Relaxed structures from a DFT study of NiF adsorbed on Ni-terminated δ-Ni2Si(100) (axes b < a < c)

They can include metastable forms and reference structures, such as a clean host or a free molecule. Learned potentials proposed many of the starting structures, and made any amorphous part.

A slab (FNi49Si24), relaxed in rev-vdW-DF2 with the first 32 atoms held:
74
Lattice="10.2355 0 0 -0.551 10.2207 0 0 0 22.5" pbc="T T F"
Ni 0.311 1.679 6
Ni 7.85 4.234 6
Ni 5.154 6.789 6
Ni 2.457 9.344 6
Ni 4.737 0.949 6.646
Ni 2.041 3.504 6.646
Ni 9.58 6.059 6.646
Ni 6.883 8.614 6.646
Si 9.008 0.055 6.872
Si 6.311 2.61 6.872
Si 3.615 5.165 6.872
Si 0.918 7.72 6.872
Si 2.542 1.332 7.232
Si -0.155 3.887 7.232
Si 7.384 6.443 7.232
Si 4.687 8.998 7.232
Ni 8.507 2.226 7.459
Ni 5.81 4.782 7.459
Ni 3.114 7.337 7.459
Ni 0.417 9.892 7.459
Ni 6.777 0.401 8.104
Ni 4.081 2.956 8.104
Ni 1.384 5.511 8.104
Ni 8.923 8.067 8.104
Ni 0.762 2.154 8.508
Ni 8.3 4.709 8.508
Ni 5.604 7.264 8.508
Ni 2.907 9.819 8.508
Ni 9.268 0.329 9.154
Ni 6.571 2.884 9.154
Ni 3.874 5.439 9.154
Ni 1.178 7.994 9.154
Si 5.003 1.229 9.373
Si 2.301 3.778 9.36
Si 9.836 6.33 9.364
Si 7.143 8.889 9.36
Si 8.732 2.457 9.778
Si 6.028 5.019 9.778
Si 3.343 7.582 9.788
Si 0.65 10.135 9.788
Ni 2.781 1.583 9.936
Ni 0.086 4.131 9.947
Ni 7.614 6.696 9.947
Ni 4.925 9.25 9.936
Ni 7.207 0.822 10.546
Ni 4.478 3.408 10.547
Ni 1.804 5.955 10.542
Ni 9.344 8.509 10.542
Ni 7.893 4.279 10.94
Ni 0.35 1.734 11.044
Ni 5.206 6.831 11.044
Ni 2.523 9.414 11.047
Ni 4.755 0.968 11.615
Ni 2.01 3.483 11.604
Ni 9.551 6.029 11.601
Ni 6.863 8.583 11.604
Ni 8.466 2.201 12.188
Ni 5.787 4.739 12.188
Ni 3.096 7.328 12.2
Si 0.858 7.656 12.243
Ni 0.41 9.874 12.2
Si 2.544 1.327 12.267
Si -0.174 3.872 12.311
Si 3.559 5.108 12.252
Si 7.369 6.423 12.311
Si 4.682 9 12.267
Si 8.403 10.217 12.252
Si 6.27 2.567 12.501
Ni 6.765 0.363 12.931
Ni 4.043 2.942 12.931
Ni 1.367 5.494 12.907
Ni 8.907 8.049 12.907
Ni 8.035 4.429 13.355
F 8.071 4.467 15.125

A slab (FNi49Si24), relaxed in rev-vdW-DF2 with the first 32 atoms held:
74
Lattice="10.2355 0 0 -0.551 10.2207 0 0 0 22.5" pbc="T T F"
Ni 0.311 1.679 6
Ni 7.85 4.234 6
Ni 5.154 6.789 6
Ni 2.457 9.344 6
Ni 4.737 0.949 6.646
Ni 2.041 3.504 6.646
Ni 9.58 6.059 6.646
Ni 6.883 8.614 6.646
Si 9.008 0.055 6.872
Si 6.311 2.61 6.872
Si 3.615 5.165 6.872
Si 0.918 7.72 6.872
Si 2.542 1.332 7.232
Si -0.155 3.887 7.232
Si 7.384 6.443 7.232
Si 4.687 8.998 7.232
Ni 8.507 2.226 7.459
Ni 5.81 4.782 7.459
Ni 3.114 7.337 7.459
Ni 0.417 9.892 7.459
Ni 6.777 0.401 8.104
Ni 4.081 2.956 8.104
Ni 1.384 5.511 8.104
Ni 8.923 8.067 8.104
Ni 0.762 2.154 8.508
Ni 8.3 4.709 8.508
Ni 5.604 7.264 8.508
Ni 2.907 9.819 8.508
Ni 9.268 0.329 9.154
Ni 6.571 2.884 9.154
Ni 3.874 5.439 9.154
Ni 1.178 7.994 9.154
Si 7.139 8.874 9.207
Si 4.989 1.238 9.342
Si 2.3 3.781 9.356
Si 9.846 6.325 9.351
Si 8.722 2.466 9.793
Si 6.026 5.015 9.801
Si 3.343 7.562 9.802
Si 0.646 10.132 9.78
Ni 2.769 1.579 9.927
Ni 0.073 4.126 9.932
Ni 7.622 6.678 9.915
Ni 4.924 9.256 9.866
Ni 1.795 5.948 10.549
Ni 9.377 8.48 10.534
Ni 7.149 0.882 10.6
Ni 4.49 3.396 10.555
Ni 2.488 9.367 11.038
Ni 0.325 1.698 11.061
Ni 7.866 4.28 11.054
Ni 5.209 6.832 11.085
Ni 6.926 8.665 11.378
Ni 4.72 0.92 11.58
Ni 2.004 3.465 11.582
Ni 9.547 6.034 11.592
Si 8.979 0.034 12.113
Si 4.598 8.981 12.124
Ni 8.453 2.22 12.242
Si 7.368 6.398 12.24
Ni 0.404 9.837 12.224
Si 2.521 1.299 12.253
Si 6.218 2.49 12.338
Si -0.182 3.863 12.261
Ni 5.759 4.732 12.266
Si 3.519 5.055 12.322
Ni 3.076 7.269 12.25
Si 0.833 7.622 12.314
Ni 4.022 2.892 12.926
Ni 1.33 5.449 12.922
Ni 8.822 8.067 12.878
Ni 6.778 0.236 13.002
Ni 5.994 7.784 13.423
F 6.316 9.239 14.616

A slab (FNi49Si24), relaxed in rev-vdW-DF2 with the first 32 atoms held:
74
Lattice="10.2355 0 0 -0.551 10.2207 0 0 0 22.5" pbc="T T F"
Ni 0.311 1.679 6
Ni 7.85 4.234 6
Ni 5.154 6.789 6
Ni 2.457 9.344 6
Ni 4.737 0.949 6.646
Ni 2.041 3.504 6.646
Ni 9.58 6.059 6.646
Ni 6.883 8.614 6.646
Si 9.008 0.055 6.872
Si 6.311 2.61 6.872
Si 3.615 5.165 6.872
Si 0.918 7.72 6.872
Si 2.542 1.332 7.232
Si -0.155 3.887 7.232
Si 7.384 6.443 7.232
Si 4.687 8.998 7.232
Ni 8.507 2.226 7.459
Ni 5.81 4.782 7.459
Ni 3.114 7.337 7.459
Ni 0.417 9.892 7.459
Ni 6.777 0.401 8.104
Ni 4.081 2.956 8.104
Ni 1.384 5.511 8.104
Ni 8.923 8.067 8.104
Ni 0.762 2.154 8.508
Ni 8.3 4.709 8.508
Ni 5.604 7.264 8.508
Ni 2.907 9.819 8.508
Ni 9.268 0.329 9.154
Ni 6.571 2.884 9.154
Ni 3.874 5.439 9.154
Ni 1.178 7.994 9.154
Si 2.304 3.778 9.349
Si 9.839 6.336 9.334
Si 7.145 8.892 9.346
Si 4.995 1.228 9.367
Si 3.371 7.589 9.697
Si 8.748 2.471 9.789
Si 6.027 5.04 9.799
Si 0.651 10.131 9.789
Ni 0.1 4.152 9.925
Ni 7.609 6.691 9.928
Ni 4.933 9.251 9.936
Ni 2.769 1.578 9.96
Ni 7.19 0.845 10.537
Ni 4.5 3.39 10.538
Ni 9.333 8.523 10.541
Ni 1.9 6.042 10.627
Ni 7.869 4.257 11.045
Ni 2.492 9.242 10.981
Ni 0.375 1.717 11.056
Ni 5.043 6.861 11.117
Ni 4.681 0.934 11.601
Ni 2.028 3.516 11.588
Ni 9.536 6.013 11.552
Ni 6.881 8.577 11.582
Si 0.842 7.622 12.149
Ni 8.487 2.181 12.199
Si 6.25 2.559 12.246
Si -0.184 3.858 12.248
Ni 5.768 4.777 12.197
Si 4.727 8.987 12.245
Ni 0.432 9.844 12.211
Si 2.49 1.384 12.328
Si 3.53 5.161 12.268
Si 7.36 6.418 12.263
Si 8.421 10.188 12.29
Ni 3.07 7.359 12.715
Ni 6.761 0.387 12.901
Ni 4.055 2.974 12.914
Ni 1.292 5.465 12.93
Ni 8.909 7.998 12.9
Ni 2.865 9.81 13.343
F 2.725 8.264 14.463

A slab (FNi49Si24), relaxed in rev-vdW-DF2 with the first 32 atoms held:
74
Lattice="10.2355 0 0 -0.551 10.2207 0 0 0 22.5" pbc="T T F"
Ni 0.311 1.679 6
Ni 7.85 4.234 6
Ni 5.154 6.789 6
Ni 2.457 9.344 6
Ni 4.737 0.949 6.646
Ni 2.041 3.504 6.646
Ni 9.58 6.059 6.646
Ni 6.883 8.614 6.646
Si 9.008 0.055 6.872
Si 6.311 2.61 6.872
Si 3.615 5.165 6.872
Si 0.918 7.72 6.872
Si 2.542 1.332 7.232
Si -0.155 3.887 7.232
Si 7.384 6.443 7.232
Si 4.687 8.998 7.232
Ni 8.507 2.226 7.459
Ni 5.81 4.782 7.459
Ni 3.114 7.337 7.459
Ni 0.417 9.892 7.459
Ni 6.777 0.401 8.104
Ni 4.081 2.956 8.104
Ni 1.384 5.511 8.104
Ni 8.923 8.067 8.104
Ni 0.762 2.154 8.508
Ni 8.3 4.709 8.508
Ni 5.604 7.264 8.508
Ni 2.907 9.819 8.508
Ni 9.268 0.329 9.154
Ni 6.571 2.884 9.154
Ni 3.874 5.439 9.154
Ni 1.178 7.994 9.154
Si 4.994 1.22 9.365
Si 2.301 3.779 9.361
Si 9.845 6.34 9.373
Si 7.144 8.889 9.361
Si 8.737 2.471 9.788
Si 6.043 5.024 9.788
Si 3.338 7.567 9.778
Si 0.635 10.128 9.778
Ni 2.772 1.586 9.946
Ni 0.082 4.139 9.936
Ni 7.623 6.693 9.936
Ni 4.928 9.241 9.946
Ni 7.196 0.845 10.542
Ni 4.502 3.399 10.542
Ni 1.813 5.932 10.547
Ni 9.32 8.517 10.547
Ni 2.501 9.391 10.94
Ni 0.364 1.72 11.044
Ni 7.915 4.302 11.048
Ni 5.192 6.844 11.044
Ni 4.709 0.919 11.601
Ni 2.021 3.471 11.604
Ni 9.596 6.076 11.615
Ni 6.852 8.593 11.604
Ni 8.49 2.217 12.2
Si 6.251 2.547 12.242
Ni 5.801 4.764 12.2
Ni 3.071 7.311 12.188
Ni 0.394 9.848 12.188
Si 2.527 1.311 12.31
Si -0.161 3.888 12.267
Si 3.559 5.106 12.253
Si 7.385 6.437 12.267
Si 4.667 8.982 12.31
Si 8.401 10.217 12.253
Si 0.876 7.676 12.504
Ni 6.759 0.384 12.907
Ni 4.064 2.937 12.907
Ni 1.371 5.472 12.931
Ni 8.884 8.051 12.931
Ni 2.642 9.54 13.356
F 2.679 9.579 15.126

A slab (FNi49Si24), relaxed in rev-vdW-DF2 with the first 32 atoms held:
74
Lattice="10.2355 0 0 -0.551 10.2207 0 0 0 22.5" pbc="T T F"
Ni 0.311 1.679 6
Ni 7.85 4.234 6
Ni 5.154 6.789 6
Ni 2.457 9.344 6
Ni 4.737 0.949 6.646
Ni 2.041 3.504 6.646
Ni 9.58 6.059 6.646
Ni 6.883 8.614 6.646
Si 9.008 0.055 6.872
Si 6.311 2.61 6.872
Si 3.615 5.165 6.872
Si 0.918 7.72 6.872
Si 2.542 1.332 7.232
Si -0.155 3.887 7.232
Si 7.384 6.443 7.232
Si 4.687 8.998 7.232
Ni 8.507 2.226 7.459
Ni 5.81 4.782 7.459
Ni 3.114 7.337 7.459
Ni 0.417 9.892 7.459
Ni 6.777 0.401 8.104
Ni 4.081 2.956 8.104
Ni 1.384 5.511 8.104
Ni 8.923 8.067 8.104
Ni 0.762 2.154 8.508
Ni 8.3 4.709 8.508
Ni 5.604 7.264 8.508
Ni 2.907 9.819 8.508
Ni 9.268 0.329 9.154
Ni 6.571 2.884 9.154
Ni 3.874 5.439 9.154
Ni 1.178 7.994 9.154
Si 4.983 1.229 9.331
Si 9.843 6.318 9.335
Si 7.124 8.869 9.285
Si 2.3 3.78 9.354
Si 8.735 2.483 9.78
Si 6.043 5.026 9.788
Si 3.336 7.585 9.796
Si 0.668 10.142 9.765
Ni 2.784 1.587 9.944
Ni 0.082 4.139 9.942
Ni 7.626 6.687 9.92
Ni 4.908 9.252 9.91
Ni 4.501 3.412 10.543
Ni 1.812 5.955 10.544
Ni 9.419 8.472 10.519
Ni 7.143 0.881 10.567
Ni 0.374 1.727 11.009
Ni 7.897 4.261 11.062
Ni 5.186 6.83 11.051
Ni 2.435 9.398 11.09
Ni 6.835 8.593 11.513
Ni 4.731 0.92 11.578
Ni 2.021 3.493 11.591
Ni 9.56 6.065 11.581
Si 8.988 0.015 11.7
Si 6.259 2.543 12.224
Ni 5.792 4.763 12.219
Ni 3.088 7.321 12.225
Si 4.668 8.999 12.239
Si 2.528 1.324 12.277
Ni 8.523 2.2 12.264
Si -0.163 3.896 12.28
Si 3.55 5.104 12.282
Si 7.375 6.446 12.253
Si 0.85 7.69 12.278
Ni 0.353 9.919 12.392
Ni 4.058 2.924 12.895
Ni 1.35 5.501 12.906
Ni 8.867 8.104 12.889
Ni 6.768 0.365 12.996
Ni 9.136 0.125 13.847
F 7.532 0.263 14.813
